Relaxed structures: Pbam Y4C5(010) on Pm-3m CsCl(110)

5 cells of Y4C5(010) on 5 of CsCl(110), with [10-2] along [1-1-2]; the film is strained by +2.7% and −4.1% in the plane and +0.3% along its normal. The learned potential PET-MAD placed the film on the substrate, for up to three pairs of terminations. DFT then relaxed up to 6 Å on each side of the interface, with the rest of the substrate held and the rest of the film rigid, and the same atoms of each slab alone.

The interface (50 C, 35 Cl, 35 Cs and 40 Y atoms), relaxed in r2SCAN+rVV10:
160
Lattice="-8.185 5.7877 0 -4.0925 -11.5753 0 0 0 44.8" pbc="T T F"
Cs -12.274 -5.788 7.043
Cs -8.181 -5.788 7.043
Cs -4.089 -5.788 7.043
Cs -8.181 0 7.043
Cs -4.089 -0.001 7.043
Cl -6.138 -8.685 7.063
Cl -10.231 -2.898 7.063
Cl -6.138 -2.898 7.063
Cl -2.046 -2.898 7.063
Cl -6.138 2.89 7.063
Cs -8.177 -8.675 9.93
Cs -4.085 -8.675 9.93
Cl -10.234 -5.787 9.909
Cl -6.141 -5.787 9.909
Cl -2.049 -5.787 9.909
Cs -8.177 -2.888 9.93
Cs -4.085 -2.888 9.93
Cl -6.141 0.001 9.909
Cl -2.049 0.001 9.909
Cs -8.177 2.9 9.93
Cl -6.139 -8.681 12.841
Cs -8.185 -5.788 12.841
Cs -4.093 -5.788 12.841
Cl -10.231 -2.894 12.841
Cl -6.139 -2.894 12.841
Cl -2.046 -2.894 12.841
Cs -8.185 0 12.841
Cs -4.093 0 12.841
Cs 0 0 12.841
Cl -6.139 2.894 12.841
Cs -4.093 -8.681 15.735
Cl -10.231 -5.788 15.735
Cl -6.139 -5.788 15.735
Cl -2.046 -5.788 15.735
Cs -8.185 -2.894 15.735
Cs -4.093 -2.894 15.735
Cl -6.139 0 15.735
Cl -2.046 0 15.735
Cs -8.185 2.894 15.735
Cs -4.093 2.894 15.735
Cl -6.139 -8.681 18.629
Cs -8.185 -5.788 18.629
Cs -4.093 -5.788 18.629
Cl -10.231 -2.894 18.629
Cl -6.139 -2.894 18.629
Cl -2.046 -2.894 18.629
Cs -8.185 0 18.629
Cs -4.093 0 18.629
Cs 0 0 18.629
Cl -6.139 2.894 18.629
Cl -6.22 -5.837 21.427
Cs -4.078 -2.961 21.387
Cs -8.144 -8.704 21.523
Cl -2.064 -5.766 21.464
Cs -8.204 -2.748 21.467
Cl -6.056 0.04 21.526
Cs -4.095 -8.749 21.601
Cl -10.247 -5.719 21.635
Cl -1.964 -0.076 21.609
Cs -8.122 2.869 21.618
Cl -6.105 -2.925 24.043
Cs -4.286 -5.856 24.198
Cs -8.162 -5.463 24.353
Cs -3.946 -0.455 24.36
Cl -5.795 3.085 24.408
Cl -6.405 -8.716 24.636
Cl -9.932 -2.38 24.582
Cl -1.94 -3.342 24.685
Cs -7.616 0.144 24.771
Cs -8.207 5.547 24.98
Y -4.161 2.821 26.791
C -5.431 0.773 27.094
C -3.775 -6.246 27.231
C -11.316 -4.064 27.303
Y -2.606 -3.996 27.291
C -4.577 -2.727 27.289
Y -10.049 -1.856 27.271
C -5.947 3.96 27.675
Y -9.3 -5.215 27.837
Y -3.492 -0.547 28.031
C -8.917 0.241 28.049
C -7.315 -6.678 28.128
C -2.453 1.658 28.127
C -8.044 -3.154 28.221
C -1.49 -2.071 28.231
C -5.552 0.867 28.377
C -3.935 -5.863 28.455
C -11.394 -3.56 28.501
C -4.908 -2.405 28.507
C -6.717 4.651 28.455
Y -5.199 -7.977 28.835
Y -5.951 -4.534 28.75
Y -7.546 2.394 28.767
Y -6.898 -1.111 28.96
Y -0.35 0.151 28.974
C -9.24 0.266 29.314
C -7.563 -6.684 29.409
C -8.6 -3.197 29.422
C -2.681 1.509 29.415
C -1.959 -2.121 29.465
Y -9.919 -6.919 30.789
Y -3.357 -5.739 30.789
Y -10.737 -3.415 30.803
Y -4.208 -2.31 30.816
Y -4.995 1.162 30.779
C -4.556 -7.829 31.222
C -5.383 -4.403 31.186
C -6.972 2.546 31.165
C -11.931 -5.557 31.264
C -6.246 -0.934 31.255
Y -6.536 -6.469 31.747
Y -5.742 -9.927 31.763
Y -7.384 -3.037 31.778
Y -0.813 -1.861 31.757
Y -8.19 0.483 31.762
C -8.947 -6.791 33.13
C -2.399 -5.633 33.13
C -9.766 -3.318 33.13
C -3.218 -2.161 33.13
C -4.036 1.312 33.13
Y -3.9 -7.735 33.608
Y -11.266 -5.42 33.608
Y -4.718 -4.263 33.608
Y -5.537 -0.79 33.608
Y -6.355 2.682 33.608
C -5.107 -9.763 34.093
C -5.926 -6.29 34.093
C -6.744 -2.818 34.093
C -7.563 0.655 34.093
C -8.381 4.127 34.093
C -9.246 -6.892 34.43
C -2.698 -5.734 34.43
C -10.065 -3.419 34.43
C -3.517 -2.261 34.43
C -4.335 1.211 34.43
Y -7.176 -8.312 34.787
Y -7.994 -4.84 34.787
Y -1.446 -3.682 34.787
Y -8.813 -1.367 34.787
Y -2.265 -0.21 34.787
C -4.953 -9.668 35.421
C -5.772 -6.196 35.421
C -6.59 -2.723 35.421
C -7.409 0.749 35.421
C -8.227 4.222 35.421
Y -9.825 -7.075 36.719
Y -3.277 -5.917 36.719
Y -10.643 -3.602 36.719
Y -4.095 -2.445 36.719
Y -4.914 1.028 36.719
C -7.81 -8.441 37.11
C -8.628 -4.969 37.11
C -2.08 -3.811 37.11
C -9.447 -1.496 37.11
C -2.899 -0.339 37.11
Y -5.945 -9.807 37.621
Y -6.764 -6.335 37.621
Y -7.582 -2.862 37.621
Y -1.034 -1.705 37.621
Y -8.401 0.61 37.621

The strained slab of Pbam Y4C5(010) alone (50 C and 40 Y atoms), relaxed in r2SCAN+rVV10:
90
Lattice="-8.185 5.7877 0 -4.0925 -11.5753 0 0 0 24" pbc="T T F"
C -3.638 -6.36 6.824
C -11.01 -4.04 6.824
C -4.459 -2.886 6.824
C -5.277 0.589 6.824
C -6.092 4.056 6.824
Y -9.073 -5.297 7.127
Y -2.524 -4.14 7.121
Y -9.887 -1.828 7.111
Y -3.341 -0.669 7.12
Y -4.157 2.802 7.109
C -7.128 -6.696 7.791
C -7.941 -3.216 7.786
C -1.394 -2.062 7.79
C -8.764 0.251 7.789
C -2.214 1.412 7.786
C -3.864 -5.975 8.047
C -4.681 -2.502 8.049
C -5.496 0.968 8.05
C -6.322 4.445 8.046
C -11.226 -3.661 8.052
Y -5.013 -8.083 8.42
Y -5.833 -4.609 8.421
Y -6.651 -1.138 8.423
Y -0.105 0.021 8.424
Y -7.467 2.335 8.418
C -7.563 -6.752 9.027
C -8.384 -3.278 9.022
C -1.837 -2.122 9.025
C -9.2 0.194 9.025
C -2.652 1.352 9.022
Y -9.788 -6.974 10.384
Y -3.24 -5.816 10.384
Y -10.604 -3.5 10.386
Y -4.058 -2.344 10.385
Y -4.875 1.129 10.385
C -4.44 -7.939 10.791
C -11.806 -5.625 10.792
C -5.259 -4.467 10.79
C -6.077 -0.994 10.792
C -6.896 2.479 10.79
Y -5.6 -10.02 11.354
Y -6.419 -6.548 11.354
Y -7.237 -3.075 11.353
Y -0.69 -1.918 11.354
Y -8.056 0.398 11.354
C -8.82 -6.857 12.717
C -2.272 -5.699 12.717
C -9.639 -3.384 12.717
C -3.091 -2.227 12.717
C -3.909 1.246 12.717
Y -3.773 -7.801 13.195
Y -11.139 -5.486 13.195
Y -4.591 -4.329 13.195
Y -5.41 -0.856 13.195
Y -6.228 2.616 13.195
C -4.98 -9.829 13.68
C -5.799 -6.356 13.68
C -6.617 -2.884 13.68
C -7.436 0.589 13.68
C -8.254 4.061 13.68
C -9.119 -6.957 14.017
C -2.571 -5.8 14.017
C -9.938 -3.485 14.017
C -3.39 -2.327 14.017
C -4.208 1.145 14.017
Y -7.049 -8.378 14.374
Y -7.867 -4.906 14.374
Y -8.686 -1.433 14.374
Y -2.138 -0.276 14.374
Y -9.504 2.04 14.374
C -4.826 -9.734 15.008
C -5.645 -6.262 15.008
C -6.463 -2.789 15.008
C -7.282 0.684 15.008
C -8.1 4.156 15.008
Y -9.698 -7.141 16.306
Y -3.15 -5.983 16.306
Y -10.516 -3.668 16.306
Y -3.968 -2.511 16.306
Y -4.787 0.962 16.306
C -7.683 -8.507 16.697
C -8.501 -5.035 16.697
C -1.953 -3.877 16.697
C -9.32 -1.562 16.697
C -2.772 -0.405 16.697
Y -5.818 -9.873 17.209
Y -6.637 -6.401 17.209
Y -7.455 -2.928 17.209
Y -0.907 -1.771 17.209
Y -8.274 0.544 17.209
